Relaxed structures from a DFT study of Nb at the coincidence interface of Mo(110) with Ta-terminated WC-type TaN(0001)

They can include metastable forms and reference structures, such as a clean host or a free molecule. Learned potentials proposed many of the starting structures, and made any amorphous part.

A periodic cell (Mo89N42NbTa56), relaxed in r2SCAN with the first 43 atoms held:
188
Lattice="0 7.7175 0 -13.6428 0 0 -0.8689 -1.413 24.5561" pbc="T T T"
Mo -1.758 2.197 0.004
N -2.921 0.584 20.647
N -0.978 2.755 20.648
N -3.889 3.339 20.65
N -1.952 5.534 20.647
N -7.773 -1.166 20.66
N -10.701 -0.664 20.681
N -13.643 -0.034 20.654
N -5.828 1.098 20.654
N -8.746 1.564 20.668
N -11.68 2.104 20.679
N -6.8 3.826 20.656
N -9.723 4.302 20.677
N -12.662 4.89 20.669
N -4.857 6.083 20.653
Ta -3.247 -0.994 22.13
Ta -6.16 -0.54 22.134
Ta -9.056 -0.163 22.14
Ta -11.999 0.39 22.127
Ta -1.297 1.133 22.113
Ta -4.219 1.757 22.135
Ta -7.124 2.152 22.134
Ta -10.029 2.562 22.143
Ta -12.984 3.204 22.12
Ta -2.275 3.939 22.121
Ta -5.192 4.478 22.135
Ta -8.088 4.849 22.136
Ta -11.01 5.319 22.138
Ta -13.963 6.031 22.116
Mo -5.319 0.777 24.472
Mo -13.533 0.854 24.507
Mo -8.064 0.914 24.455
Mo -10.793 0.975 24.521
Mo -3.522 3.332 24.538
Mo -14.448 3.413 24.513
Mo -6.231 3.389 24.458
Mo -11.696 3.512 24.545
Mo -8.98 3.528 24.464
Mo -4.416 5.9 24.501
Mo -12.614 6.034 24.532
Mo -7.147 6.01 24.453
Mo -1.721 5.962 24.546
Mo -9.89 6.125 24.488
Mo -8.099 1.008 2.143
Mo -5.385 0.979 2.135
Mo -6.289 3.562 2.13
Mo -7.195 6.146 2.135
Mo -4.479 6.116 2.15
Mo -13.56 0.981 2.213
Mo -10.833 1.012 2.182
Mo -2.658 0.962 2.177
Mo -3.572 3.538 2.164
Mo -0.826 3.543 2.201
Mo -11.746 3.578 2.198
Mo -9.006 3.584 2.157
Mo -12.655 6.139 2.215
Mo -1.741 6.108 2.186
Mo -9.917 6.158 2.167
Mo -12.647 2.273 4.408
Mo -9.913 2.281 4.397
Mo -7.199 2.277 4.381
Mo -4.481 2.266 4.381
Mo -1.752 2.268 4.4
Mo -13.564 4.846 4.407
Mo -10.821 4.85 4.403
Mo -5.389 4.843 4.38
Mo -2.66 4.836 4.395
Mo -8.102 4.853 4.385
Mo -11.733 7.419 4.405
Mo -9.009 7.427 4.395
Mo -6.295 7.42 4.379
Mo -3.572 7.407 4.384
Mo -0.838 7.417 4.406
Mo -13.56 0.985 6.618
Mo -10.825 0.99 6.64
Mo -8.102 0.985 6.641
Mo -5.387 0.976 6.63
Mo -2.664 0.983 6.615
Mo -6.291 3.55 6.636
Mo -11.73 3.56 6.627
Mo -9.008 3.56 6.641
Mo -3.573 3.551 6.618
Mo -0.83 3.558 6.623
Mo -12.643 6.131 6.62
Mo -9.912 6.135 6.637
Mo -7.198 6.127 6.64
Mo -4.48 6.121 6.623
Mo -1.752 6.13 6.615
Mo -11.731 -0.268 8.836
Mo -3.564 -0.33 8.838
Mo -0.833 -0.305 8.807
Mo -4.477 2.24 8.849
Mo -12.655 2.288 8.836
Mo -1.744 2.252 8.812
Mo -13.573 4.843 8.806
Mo -2.651 4.817 8.828
Mo -9 -0.289 8.885
Mo -6.289 -0.321 8.877
Mo -9.903 2.285 8.873
Mo -7.193 2.263 8.889
Mo -8.094 4.841 8.887
Mo -5.386 4.819 8.862
Mo -10.818 4.86 8.865
Mo -2.669 0.919 11.029
Mo -3.574 3.457 11.028
Mo -11.715 3.616 11.042
Mo -5.361 0.873 11.098
Mo -13.57 1.018 11.064
Mo -8.088 0.999 11.13
Mo -10.827 1.095 11.079
Mo -6.264 3.478 11.12
Mo -0.841 3.534 11.078
Mo -9.005 3.613 11.125
Mo -4.466 6.013 11.061
Mo -7.182 6.094 11.129
Mo -1.773 6.097 11.069
Nb -12.635 6.166 11.059
Mo -9.9 6.215 11.104
Ta -6.169 -0.503 13.459
Ta -9.061 -0.129 13.454
Ta -11.992 0.389 13.46
Ta -1.3 1.105 13.475
Ta -4.227 1.773 13.459
Ta -7.131 2.191 13.461
Ta -10.028 2.584 13.452
Ta -12.989 3.197 13.467
Ta -2.283 3.916 13.475
Ta -5.2 4.506 13.458
Ta -8.093 4.883 13.459
Ta -11.005 5.319 13.456
Ta -13.996 5.998 13.496
Ta -3.264 6.723 13.468
N -10.704 -0.658 14.912
N -13.643 -0.045 14.932
N -2.929 0.585 14.944
N -5.832 1.113 14.941
N -8.748 1.58 14.931
N -11.682 2.103 14.909
N -0.98 2.745 14.94
N -3.897 3.345 14.947
N -6.802 3.842 14.941
N -9.723 4.315 14.923
N -12.66 4.879 14.925
N -1.959 5.529 14.949
N -4.864 6.093 14.944
N -7.776 6.569 14.936
Ta -12.011 0.483 16.349
Ta -10.061 2.683 16.349
Ta -11.036 5.437 16.35
Ta -6.165 -0.564 16.355
Ta -9.086 -0.063 16.351
Ta -1.294 1.084 16.355
Ta -4.219 1.659 16.356
Ta -7.138 2.175 16.355
Ta -12.985 3.252 16.352
Ta -2.27 3.854 16.358
Ta -5.192 4.409 16.356
Ta -8.112 4.914 16.354
Ta -13.96 6.027 16.358
Ta -3.245 6.619 16.358
N -10.709 -0.621 17.796
N -13.634 -0.037 17.795
N -2.916 0.551 17.796
N -5.837 1.086 17.798
N -8.76 1.594 17.798
N -11.683 2.141 17.795
N -0.966 2.735 17.795
N -3.891 3.308 17.798
N -6.81 3.828 17.799
N -9.734 4.342 17.798
N -12.658 4.908 17.796
N -1.942 5.504 17.797
N -4.864 6.059 17.798
N -7.785 6.569 17.798
Ta -3.242 -1.099 19.238
Ta -6.163 -0.571 19.24
Ta -9.085 -0.07 19.244
Ta -12.009 0.484 19.241
Ta -1.292 1.087 19.235
Ta -4.216 1.656 19.239
Ta -7.136 2.167 19.241
Ta -10.06 2.679 19.245
Ta -12.983 3.256 19.24
Ta -2.268 3.855 19.237
Ta -5.19 4.404 19.24
Ta -8.111 4.906 19.242
Ta -11.035 5.436 19.244
Ta -13.959 6.031 19.238

A periodic cell (Mo89N42NbTa56), relaxed in r2SCAN with the first 43 atoms held:
188
Lattice="0 7.7175 0 -13.6428 0 0 -0.8689 -1.413 24.5561" pbc="T T T"
Mo -1.758 2.197 0.004
N -2.921 0.584 20.647
N -0.978 2.755 20.648
N -3.889 3.339 20.65
N -1.952 5.534 20.647
N -7.773 -1.166 20.66
N -10.701 -0.664 20.681
N -13.643 -0.034 20.654
N -5.828 1.098 20.654
N -8.746 1.564 20.668
N -11.68 2.104 20.679
N -6.8 3.826 20.656
N -9.723 4.302 20.677
N -12.662 4.89 20.669
N -4.857 6.083 20.653
Ta -3.247 -0.994 22.13
Ta -6.16 -0.54 22.134
Ta -9.056 -0.163 22.14
Ta -11.999 0.39 22.127
Ta -1.297 1.133 22.113
Ta -4.219 1.757 22.135
Ta -7.124 2.152 22.134
Ta -10.029 2.562 22.143
Ta -12.984 3.204 22.12
Ta -2.275 3.939 22.121
Ta -5.192 4.478 22.135
Ta -8.088 4.849 22.136
Ta -11.01 5.319 22.138
Ta -13.963 6.031 22.116
Mo -5.319 0.777 24.472
Mo -13.533 0.854 24.507
Mo -8.064 0.914 24.455
Mo -10.793 0.975 24.521
Mo -3.522 3.332 24.538
Mo -14.448 3.413 24.513
Mo -6.231 3.389 24.458
Mo -11.696 3.512 24.545
Mo -8.98 3.528 24.464
Mo -4.416 5.9 24.501
Mo -12.614 6.034 24.532
Mo -7.147 6.01 24.453
Mo -1.721 5.962 24.546
Mo -9.89 6.125 24.488
Mo -8.101 1.011 2.145
Mo -5.385 0.981 2.136
Mo -6.291 3.565 2.13
Mo -7.195 6.148 2.134
Mo -4.481 6.119 2.148
Mo -13.561 0.984 2.215
Mo -10.833 1.014 2.181
Mo -2.658 0.964 2.177
Mo -3.571 3.54 2.165
Mo -0.826 3.544 2.2
Mo -11.747 3.58 2.199
Mo -9.006 3.587 2.156
Mo -12.656 6.142 2.213
Mo -1.741 6.111 2.187
Mo -9.918 6.16 2.169
Mo -12.649 2.278 4.406
Mo -9.917 2.285 4.401
Mo -7.201 2.282 4.381
Mo -4.484 2.27 4.379
Mo -1.752 2.273 4.402
Mo -5.391 4.848 4.379
Mo -2.663 4.841 4.392
Mo -13.566 4.85 4.409
Mo -10.822 4.855 4.401
Mo -8.105 4.857 4.386
Mo -11.733 7.424 4.405
Mo -9.009 7.432 4.392
Mo -6.297 7.424 4.38
Mo -3.572 7.411 4.387
Mo -0.838 7.422 4.407
Mo -13.558 0.99 6.617
Mo -10.823 0.996 6.635
Mo -8.106 0.993 6.642
Mo -5.389 0.983 6.63
Mo -2.668 0.991 6.613
Mo -11.735 3.567 6.634
Mo -9.011 3.567 6.644
Mo -6.296 3.558 6.636
Mo -3.575 3.559 6.616
Mo -0.837 3.564 6.617
Mo -12.641 6.135 6.622
Mo -9.917 6.143 6.641
Mo -7.199 6.133 6.64
Mo -4.483 6.128 6.622
Mo -1.75 6.137 6.621
Mo -3.568 -0.324 8.837
Mo -0.84 -0.305 8.796
Mo -12.65 2.31 8.823
Mo -4.481 2.252 8.846
Mo -1.743 2.265 8.812
Mo -2.657 4.825 8.825
Mo -13.57 4.861 8.819
Mo -11.736 -0.273 8.854
Mo -9.003 -0.287 8.885
Mo -6.294 -0.311 8.877
Mo -9.91 2.298 8.877
Mo -7.197 2.268 8.89
Mo -5.388 4.825 8.861
Mo -10.817 4.871 8.866
Mo -8.101 4.854 8.894
Mo -2.691 0.934 11.034
Mo -3.576 3.471 11.031
Mo -12.631 6.16 11.039
Mo -5.365 0.883 11.096
Nb -13.555 0.997 11.075
Mo -8.1 1.003 11.132
Mo -10.81 1.093 11.081
Mo -6.27 3.483 11.119
Mo -9.008 3.624 11.129
Mo -0.85 3.583 11.082
Mo -11.732 3.664 11.051
Mo -4.474 6.023 11.058
Mo -7.179 6.099 11.129
Mo -1.759 6.108 11.06
Mo -9.922 6.23 11.113
Ta -6.168 -0.503 13.46
Ta -9.056 -0.133 13.458
Ta -11.987 0.361 13.468
Ta -1.325 1.094 13.494
Ta -4.233 1.771 13.462
Ta -7.133 2.192 13.461
Ta -10.029 2.584 13.451
Ta -12.978 3.173 13.466
Ta -2.276 3.914 13.477
Ta -5.197 4.506 13.458
Ta -8.093 4.885 13.46
Ta -11.003 5.319 13.452
Ta -13.965 6.005 13.471
Ta -3.256 6.709 13.468
N -10.696 -0.661 14.918
N -13.64 -0.055 14.937
N -2.93 0.58 14.949
N -5.832 1.111 14.943
N -8.747 1.578 14.932
N -11.679 2.098 14.911
N -0.977 2.742 14.94
N -3.896 3.342 14.946
N -6.802 3.841 14.941
N -9.721 4.312 14.924
N -12.658 4.873 14.913
N -1.955 5.524 14.944
N -4.863 6.091 14.945
N -7.773 6.567 14.94
Ta -10.059 2.681 16.35
Ta -11.034 5.434 16.349
Ta -6.163 -0.566 16.357
Ta -9.084 -0.065 16.353
Ta -12.009 0.479 16.352
Ta -1.292 1.08 16.358
Ta -4.218 1.657 16.358
Ta -7.137 2.174 16.355
Ta -12.983 3.249 16.35
Ta -2.268 3.852 16.357
Ta -5.191 4.407 16.356
Ta -8.11 4.912 16.355
Ta -13.959 6.023 16.353
Ta -3.243 6.616 16.358
N -10.707 -0.623 17.797
N -13.632 -0.04 17.796
N -2.916 0.549 17.797
N -5.836 1.085 17.799
N -8.759 1.593 17.799
N -11.682 2.139 17.796
N -0.965 2.733 17.796
N -3.89 3.307 17.798
N -6.809 3.827 17.799
N -9.733 4.34 17.798
N -12.657 4.906 17.794
N -1.94 5.502 17.796
N -4.863 6.058 17.799
N -7.783 6.567 17.799
Ta -3.242 -1.1 19.238
Ta -6.162 -0.572 19.241
Ta -9.085 -0.071 19.244
Ta -12.008 0.483 19.242
Ta -1.292 1.085 19.235
Ta -4.216 1.655 19.239
Ta -7.136 2.167 19.241
Ta -10.059 2.678 19.245
Ta -12.983 3.255 19.239
Ta -2.267 3.854 19.236
Ta -5.189 4.403 19.24
Ta -8.11 4.905 19.242
Ta -11.034 5.435 19.244
Ta -13.959 6.029 19.237

A periodic cell (Mo89N42NbTa56), relaxed in r2SCAN with the first 43 atoms held:
188
Lattice="0 7.7175 0 -13.6428 0 0 -0.8689 -1.413 24.5561" pbc="T T T"
Mo -1.758 2.197 0.004
N -2.921 0.584 20.647
N -0.978 2.755 20.648
N -3.889 3.339 20.65
N -1.952 5.534 20.647
N -7.773 -1.166 20.66
N -10.701 -0.664 20.681
N -13.643 -0.034 20.654
N -5.828 1.098 20.654
N -8.746 1.564 20.668
N -11.68 2.104 20.679
N -6.8 3.826 20.656
N -9.723 4.302 20.677
N -12.662 4.89 20.669
N -4.857 6.083 20.653
Ta -3.247 -0.994 22.13
Ta -6.16 -0.54 22.134
Ta -9.056 -0.163 22.14
Ta -11.999 0.39 22.127
Ta -1.297 1.133 22.113
Ta -4.219 1.757 22.135
Ta -7.124 2.152 22.134
Ta -10.029 2.562 22.143
Ta -12.984 3.204 22.12
Ta -2.275 3.939 22.121
Ta -5.192 4.478 22.135
Ta -8.088 4.849 22.136
Ta -11.01 5.319 22.138
Ta -13.963 6.031 22.116
Mo -5.319 0.777 24.472
Mo -13.533 0.854 24.507
Mo -8.064 0.914 24.455
Mo -10.793 0.975 24.521
Mo -3.522 3.332 24.538
Mo -14.448 3.413 24.513
Mo -6.231 3.389 24.458
Mo -11.696 3.512 24.545
Mo -8.98 3.528 24.464
Mo -4.416 5.9 24.501
Mo -12.614 6.034 24.532
Mo -7.147 6.01 24.453
Mo -1.721 5.962 24.546
Mo -9.89 6.125 24.488
Mo -8.1 1.008 2.144
Mo -5.384 0.979 2.135
Mo -6.29 3.563 2.131
Mo -7.194 6.147 2.133
Mo -4.48 6.116 2.149
Mo -13.561 0.982 2.214
Mo -10.833 1.012 2.18
Mo -2.659 0.962 2.176
Mo -3.571 3.538 2.166
Mo -0.827 3.543 2.2
Mo -11.746 3.577 2.199
Mo -9.006 3.585 2.156
Mo -12.655 6.139 2.213
Mo -1.74 6.109 2.187
Mo -9.917 6.158 2.169
Mo -12.648 2.274 4.405
Mo -9.914 2.281 4.399
Mo -7.199 2.277 4.38
Mo -4.481 2.266 4.381
Mo -1.75 2.268 4.403
Mo -13.565 4.847 4.406
Mo -5.389 4.843 4.379
Mo -2.662 4.836 4.392
Mo -10.822 4.85 4.403
Mo -8.104 4.852 4.388
Mo -11.733 7.42 4.406
Mo -9.007 7.427 4.391
Mo -6.295 7.419 4.379
Mo -3.572 7.408 4.385
Mo -0.839 7.417 4.404
Mo -13.555 0.986 6.623
Mo -10.822 0.991 6.632
Mo -8.103 0.985 6.641
Mo -5.386 0.975 6.629
Mo -2.664 0.982 6.615
Mo -11.733 3.563 6.627
Mo -9.005 3.561 6.637
Mo -6.293 3.55 6.636
Mo -3.573 3.552 6.617
Mo -0.835 3.558 6.616
Mo -12.647 6.133 6.62
Mo -9.916 6.136 6.643
Mo -7.197 6.127 6.639
Mo -4.481 6.12 6.622
Mo -1.751 6.13 6.616
Mo -3.564 -0.333 8.841
Mo -0.839 -0.308 8.804
Mo -4.477 2.242 8.849
Mo -12.66 2.283 8.822
Mo -1.74 2.253 8.813
Mo -2.65 4.819 8.827
Mo -13.572 4.855 8.816
Mo -10.817 4.876 8.847
Mo -11.739 -0.28 8.852
Mo -8.997 -0.291 8.882
Mo -6.289 -0.319 8.877
Mo -9.907 2.284 8.876
Mo -7.189 2.259 8.884
Mo -8.096 4.847 8.891
Mo -5.385 4.817 8.862
Mo -2.671 0.913 11.025
Mo -3.57 3.457 11.029
Mo -12.65 6.208 11.037
Mo -5.359 0.876 11.098
Mo -13.566 0.984 11.064
Mo -8.089 0.996 11.129
Mo -10.815 1.071 11.071
Mo -6.268 3.478 11.12
Mo -0.858 3.535 11.09
Nb -11.731 3.643 11.059
Mo -8.99 3.611 11.12
Mo -4.465 6.01 11.063
Mo -7.175 6.097 11.128
Mo -1.755 6.096 11.063
Mo -9.923 6.232 11.11
Ta -6.167 -0.503 13.46
Ta -9.058 -0.13 13.456
Ta -11.999 0.39 13.458
Ta -1.307 1.101 13.474
Ta -4.227 1.77 13.459
Ta -7.131 2.19 13.461
Ta -10.028 2.585 13.453
Ta -13.012 3.176 13.496
Ta -2.287 3.922 13.479
Ta -5.199 4.506 13.457
Ta -8.096 4.887 13.458
Ta -11.008 5.341 13.46
Ta -13.961 5.989 13.471
Ta -3.254 6.72 13.466
N -10.703 -0.656 14.914
N -13.642 -0.049 14.926
N -2.928 0.584 14.946
N -5.831 1.113 14.941
N -8.748 1.581 14.931
N -11.68 2.101 14.917
N -0.983 2.744 14.947
N -3.897 3.344 14.946
N -6.803 3.843 14.939
N -9.725 4.314 14.922
N -12.661 4.88 14.924
N -1.955 5.529 14.943
N -4.863 6.093 14.943
N -7.775 6.569 14.937
Ta -12.01 0.482 16.35
Ta -6.164 -0.564 16.355
Ta -9.086 -0.063 16.352
Ta -1.294 1.082 16.356
Ta -4.218 1.659 16.356
Ta -7.138 2.175 16.355
Ta -10.061 2.683 16.351
Ta -12.984 3.251 16.358
Ta -2.27 3.854 16.359
Ta -5.192 4.409 16.356
Ta -8.112 4.914 16.353
Ta -11.036 5.437 16.351
Ta -13.961 6.027 16.353
Ta -3.244 6.619 16.356
N -10.709 -0.621 17.797
N -13.634 -0.038 17.794
N -2.916 0.55 17.796
N -5.837 1.086 17.798
N -8.759 1.594 17.798
N -11.683 2.14 17.797
N -0.967 2.734 17.797
N -3.891 3.308 17.798
N -6.81 3.828 17.798
N -9.734 4.342 17.798
N -12.658 4.909 17.797
N -1.941 5.504 17.796
N -4.864 6.059 17.798
N -7.785 6.569 17.798
Ta -3.242 -1.099 19.238
Ta -6.163 -0.571 19.24
Ta -9.085 -0.07 19.244
Ta -12.009 0.483 19.241
Ta -1.292 1.086 19.235
Ta -4.216 1.656 19.239
Ta -7.136 2.167 19.241
Ta -10.06 2.679 19.246
Ta -12.983 3.256 19.241
Ta -2.268 3.855 19.237
Ta -5.189 4.404 19.24
Ta -8.11 4.906 19.242
Ta -11.035 5.436 19.245
Ta -13.959 6.03 19.237

A periodic cell (Mo89N42NbTa56), relaxed in r2SCAN with the first 43 atoms held:
188
Lattice="0 7.7175 0 -13.6428 0 0 -0.8689 -1.413 24.5561" pbc="T T T"
Mo -1.758 2.197 0.004
N -2.921 0.584 20.647
N -0.978 2.755 20.648
N -3.889 3.339 20.65
N -1.952 5.534 20.647
N -7.773 -1.166 20.66
N -10.701 -0.664 20.681
N -13.643 -0.034 20.654
N -5.828 1.098 20.654
N -8.746 1.564 20.668
N -11.68 2.104 20.679
N -6.8 3.826 20.656
N -9.723 4.302 20.677
N -12.662 4.89 20.669
N -4.857 6.083 20.653
Ta -3.247 -0.994 22.13
Ta -6.16 -0.54 22.134
Ta -9.056 -0.163 22.14
Ta -11.999 0.39 22.127
Ta -1.297 1.133 22.113
Ta -4.219 1.757 22.135
Ta -7.124 2.152 22.134
Ta -10.029 2.562 22.143
Ta -12.984 3.204 22.12
Ta -2.275 3.939 22.121
Ta -5.192 4.478 22.135
Ta -8.088 4.849 22.136
Ta -11.01 5.319 22.138
Ta -13.963 6.031 22.116
Mo -5.319 0.777 24.472
Mo -13.533 0.854 24.507
Mo -8.064 0.914 24.455
Mo -10.793 0.975 24.521
Mo -3.522 3.332 24.538
Mo -14.448 3.413 24.513
Mo -6.231 3.389 24.458
Mo -11.696 3.512 24.545
Mo -8.98 3.528 24.464
Mo -4.416 5.9 24.501
Mo -12.614 6.034 24.532
Mo -7.147 6.01 24.453
Mo -1.721 5.962 24.546
Mo -9.89 6.125 24.488
Mo -8.101 1.013 2.144
Mo -5.387 0.984 2.135
Mo -6.291 3.568 2.131
Mo -4.481 6.122 2.149
Mo -7.197 6.151 2.134
Mo -13.562 0.988 2.213
Mo -10.834 1.017 2.182
Mo -2.659 0.968 2.177
Mo -3.573 3.543 2.164
Mo -0.827 3.548 2.201
Mo -11.747 3.583 2.199
Mo -9.008 3.59 2.158
Mo -12.656 6.145 2.215
Mo -1.741 6.113 2.186
Mo -9.919 6.164 2.167
Mo -12.649 2.284 4.405
Mo -9.917 2.291 4.399
Mo -7.204 2.287 4.381
Mo -4.484 2.275 4.381
Mo -1.753 2.279 4.402
Mo -2.665 4.847 4.393
Mo -13.567 4.856 4.406
Mo -10.825 4.86 4.405
Mo -8.107 4.863 4.386
Mo -5.394 4.853 4.377
Mo -11.734 7.43 4.403
Mo -9.012 7.437 4.394
Mo -6.3 7.43 4.379
Mo -3.576 7.417 4.383
Mo -0.84 7.428 4.408
Mo -13.557 0.996 6.618
Mo -10.828 1.007 6.638
Mo -8.109 1 6.642
Mo -5.393 0.991 6.628
Mo -2.667 1 6.618
Mo -11.734 3.575 6.629
Mo -9.014 3.577 6.644
Mo -6.299 3.567 6.635
Mo -3.581 3.57 6.612
Mo -0.835 3.571 6.615
Mo -12.648 6.144 6.628
Mo -7.205 6.143 6.64
Mo -4.487 6.138 6.619
Mo -1.756 6.145 6.614
Mo -9.921 6.151 6.644
Mo -3.574 -0.313 8.835
Mo -0.839 -0.284 8.805
Mo -12.656 2.309 8.839
Mo -4.486 2.26 8.843
Mo -1.752 2.267 8.796
Mo -2.658 4.841 8.82
Mo -13.566 4.885 8.807
Mo -11.737 -0.261 8.857
Mo -9.011 -0.271 8.892
Mo -6.298 -0.303 8.875
Mo -9.914 2.303 8.878
Mo -7.202 2.281 8.889
Mo -5.395 4.84 8.855
Mo -10.823 4.885 8.867
Mo -8.107 4.862 8.894
Mo -2.678 0.952 11.029
Mo -3.6 3.493 11.027
Mo -12.644 6.216 11.04
Mo -5.373 0.894 11.091
Mo -13.556 0.988 11.061
Mo -8.098 1.011 11.131
Mo -10.836 1.116 11.09
Mo -6.274 3.493 11.117
Mo -9.019 3.632 11.13
Nb -0.836 3.573 11.082
Mo -11.72 3.671 11.056
Mo -4.478 6.04 11.057
Mo -7.186 6.107 11.127
Mo -9.927 6.245 11.117
Mo -1.772 6.159 11.067
Ta -11.001 5.316 13.45
Ta -6.166 -0.501 13.46
Ta -9.056 -0.131 13.457
Ta -11.984 0.362 13.458
Ta -1.294 1.093 13.474
Ta -4.224 1.759 13.461
Ta -7.131 2.193 13.461
Ta -10.022 2.579 13.454
Ta -12.969 3.147 13.482
Ta -2.291 3.896 13.49
Ta -5.201 4.506 13.46
Ta -8.094 4.887 13.459
Ta -13.959 5.975 13.468
Ta -3.251 6.705 13.469
N -10.695 -0.666 14.915
N -13.636 -0.062 14.924
N -2.926 0.575 14.945
N -5.83 1.109 14.942
N -8.744 1.577 14.935
N -11.67 2.091 14.916
N -0.974 2.729 14.947
N -3.896 3.337 14.948
N -6.801 3.84 14.942
N -9.719 4.31 14.924
N -12.654 4.866 14.915
N -1.951 5.52 14.942
N -4.861 6.088 14.943
N -7.772 6.567 14.939
Ta -12.006 0.474 16.349
Ta -11.032 5.431 16.348
Ta -6.162 -0.568 16.356
Ta -9.082 -0.067 16.353
Ta -1.29 1.075 16.355
Ta -4.215 1.653 16.357
Ta -7.134 2.172 16.356
Ta -10.056 2.678 16.352
Ta -12.981 3.244 16.354
Ta -2.265 3.847 16.359
Ta -5.189 4.405 16.357
Ta -8.108 4.911 16.355
Ta -13.957 6.018 16.351
Ta -3.241 6.613 16.356
N -10.706 -0.625 17.797
N -13.631 -0.044 17.793
N -2.914 0.546 17.796
N -5.834 1.083 17.799
N -8.757 1.591 17.8
N -11.68 2.136 17.796
N -0.963 2.729 17.796
N -3.889 3.304 17.798
N -6.808 3.825 17.799
N -9.732 4.339 17.798
N -12.656 4.904 17.795
N -1.938 5.5 17.796
N -4.861 6.056 17.798
N -7.782 6.566 17.799
Ta -3.241 -1.102 19.238
Ta -6.161 -0.573 19.241
Ta -9.084 -0.071 19.244
Ta -12.007 0.481 19.241
Ta -1.291 1.084 19.235
Ta -4.215 1.654 19.239
Ta -7.135 2.166 19.242
Ta -10.059 2.677 19.246
Ta -12.982 3.253 19.24
Ta -2.267 3.853 19.236
Ta -5.188 4.402 19.24
Ta -8.109 4.904 19.243
Ta -11.033 5.434 19.244
Ta -13.958 6.028 19.236
